Relaxed structures: Im-3m Mo(111) on P-31c Ti3O(0001)

4 cells of Mo(111) on 3 of Ti3O(0001), with [01-1] along [1-100]; the film is strained by −0.3% and −0.3% in the plane and +0.3% along its normal. The learned potential PET-MAD placed the film on the substrate, for up to three pairs of terminations. DFT then relaxed up to 6 Å on each side of the interface, with the rest of the substrate held and the rest of the film rigid, and the same atoms of each slab alone.

The interface (Mo52O18Ti54), relaxed in r2SCAN+rVV10:
124
Lattice="0 8.8802 0 -7.6904 -4.4401 0 0 0 38.4" pbc="T T F"
O -5.133 -2.96 6.719
O -5.132 -0.001 6.72
O -0.005 -0.001 6.72
O -2.57 1.48 6.719
O -2.568 4.439 6.72
O -0.006 5.92 6.719
Ti -6.802 -3.024 7.667
Ti -4.348 -1.478 7.665
Ti -6.805 0.066 7.667
Ti -1.678 0.066 7.667
Ti -4.239 1.416 7.667
Ti -6.912 2.962 7.665
Ti -1.785 2.962 7.665
Ti -4.242 4.506 7.667
Ti -1.675 5.856 7.667
Ti -5.994 -1.464 9.929
Ti -3.429 -0.024 9.928
Ti -5.958 1.481 9.931
Ti -0.831 1.481 9.931
Ti -3.43 2.976 9.929
Ti -5.992 4.416 9.928
Ti -0.865 4.416 9.928
Ti -3.394 5.921 9.931
Ti -0.867 7.416 9.929
O -5.128 -0.001 11.16
O -0.002 -0.001 11.16
O -5.127 2.959 11.167
O 0 2.959 11.167
O -2.565 4.439 11.16
O -2.563 7.399 11.167
Ti -6.864 -2.958 12.42
Ti -4.257 -1.457 12.42
Ti -6.824 -0.025 12.42
Ti -1.697 -0.025 12.42
Ti -4.3 1.482 12.42
Ti -6.82 2.983 12.42
Ti -1.693 2.983 12.42
Ti -4.261 4.415 12.42
Ti -1.737 5.923 12.42
Ti -5.953 -1.495 14.65
Ti -3.446 0.03 14.62
Ti -6.014 1.424 14.617
Ti -0.866 1.455 14.62
Ti -0.877 4.461 14.646
Ti -0.812 7.387 14.619
Ti -3.411 2.981 14.659
Ti -5.959 4.457 14.661
Ti -3.435 5.894 14.655
O -2.583 1.5 15.836
O -7.661 4.43 15.838
O -5.151 -0.008 15.873
O -7.685 1.454 15.873
O -2.615 4.449 15.921
O -5.089 5.875 15.922
Ti -1.694 0.025 16.977
Ti -6.78 -3.033 17.114
Ti -4.284 -1.504 17.093
Ti -4.292 1.494 17.081
Ti -6.814 2.95 17.084
Ti -1.799 2.97 17.113
Ti -1.725 5.898 17.095
Ti -6.828 0.015 17.216
Ti -4.235 4.502 17.484
Ti -3.459 0.042 19.076
Ti -0.818 1.542 19.086
Ti -0.794 7.374 19.076
Ti -5.906 -1.569 19.409
Ti -0.965 4.461 19.412
Ti -5.952 1.525 19.453
Ti -3.162 6.362 19.941
Ti -3.176 2.554 19.988
Ti -6.455 4.444 19.989
Mo -4.259 4.463 21.232
Mo -4.268 -0.001 21.261
Mo -0.415 2.238 21.266
Mo -0.43 6.664 21.264
Mo -1.697 0.02 21.884
Mo -5.522 -2.25 22.094
Mo -5.519 2.279 22.095
Mo -1.749 4.452 22.094
Mo -6.831 0.007 22.86
Mo -2.981 2.23 22.961
Mo -6.831 4.452 22.96
Mo -2.978 6.682 22.962
Mo -4.24 0.025 23.854
Mo -0.42 2.23 23.853
Mo -4.258 4.462 23.917
Mo -0.42 6.7 23.854
Mo -1.693 0.025 24.747
Mo -5.541 -2.186 24.754
Mo -5.544 2.237 24.759
Mo -1.685 4.468 24.753
Mo -6.82 0.025 25.632
Mo -2.97 2.237 25.659
Mo -6.829 4.466 25.658
Mo -2.973 6.689 25.657
Mo -4.251 0.037 26.555
Mo -0.405 2.257 26.555
Mo -4.251 4.477 26.555
Mo -0.405 6.697 26.555
Mo -5.531 -2.183 27.51
Mo -1.686 0.037 27.51
Mo -5.531 2.257 27.51
Mo -1.686 4.477 27.51
Mo -6.813 0.037 28.403
Mo -2.968 2.257 28.403
Mo -6.813 4.477 28.403
Mo -2.968 6.697 28.403
Mo -4.248 0.037 29.303
Mo -0.403 2.257 29.303
Mo -4.248 4.477 29.303
Mo -0.403 6.697 29.303
Mo -5.53 -2.183 30.298
Mo -1.685 0.037 30.298
Mo -5.53 2.257 30.298
Mo -1.685 4.477 30.298
Mo -6.809 0.036 31.029
Mo -2.964 2.256 31.029
Mo -6.809 4.476 31.029
Mo -2.964 6.696 31.029
Mo -4.243 0.039 31.749
Mo -0.398 2.259 31.749
Mo -4.243 4.479 31.749
Mo -0.398 6.699 31.749

The strained slab of Im-3m Mo(111) alone (Mo52), relaxed in r2SCAN+rVV10:
52
Lattice="0 8.8802 0 -7.6904 -4.4401 0 0 0 24" pbc="T T F"
Mo -4.28 -0.015 6.801
Mo -0.435 2.205 6.801
Mo -4.28 4.425 6.801
Mo -0.435 6.646 6.801
Mo -5.551 -2.216 7.532
Mo -1.706 0.004 7.532
Mo -5.551 2.224 7.532
Mo -1.706 4.444 7.532
Mo -6.843 -0.014 8.261
Mo -2.998 2.206 8.261
Mo -6.843 4.426 8.261
Mo -2.998 6.646 8.261
Mo -4.268 0.005 9.262
Mo -0.423 2.225 9.262
Mo -4.268 4.445 9.262
Mo -0.423 6.665 9.262
Mo -5.547 -2.209 10.148
Mo -1.701 0.012 10.148
Mo -5.547 2.232 10.148
Mo -1.701 4.452 10.148
Mo -6.829 0.01 11.077
Mo -2.983 2.231 11.077
Mo -6.829 4.451 11.077
Mo -2.983 6.671 11.077
Mo -4.26 0.021 11.99
Mo -0.415 2.241 11.99
Mo -4.26 4.461 11.99
Mo -0.415 6.681 11.99
Mo -5.54 -2.199 12.945
Mo -1.695 0.021 12.945
Mo -5.54 2.241 12.945
Mo -1.695 4.461 12.945
Mo -6.822 0.021 13.838
Mo -2.977 2.241 13.838
Mo -6.822 4.461 13.838
Mo -2.977 6.681 13.838
Mo -4.257 0.021 14.738
Mo -0.412 2.241 14.738
Mo -4.257 4.461 14.738
Mo -0.412 6.681 14.738
Mo -5.539 -2.199 15.733
Mo -1.694 0.021 15.733
Mo -5.539 2.241 15.733
Mo -1.694 4.461 15.733
Mo -6.818 0.02 16.464
Mo -2.973 2.24 16.464
Mo -6.818 4.46 16.464
Mo -2.973 6.68 16.464
Mo -4.252 0.023 17.184
Mo -0.407 2.243 17.184
Mo -4.252 4.463 17.184
Mo -0.407 6.683 17.184
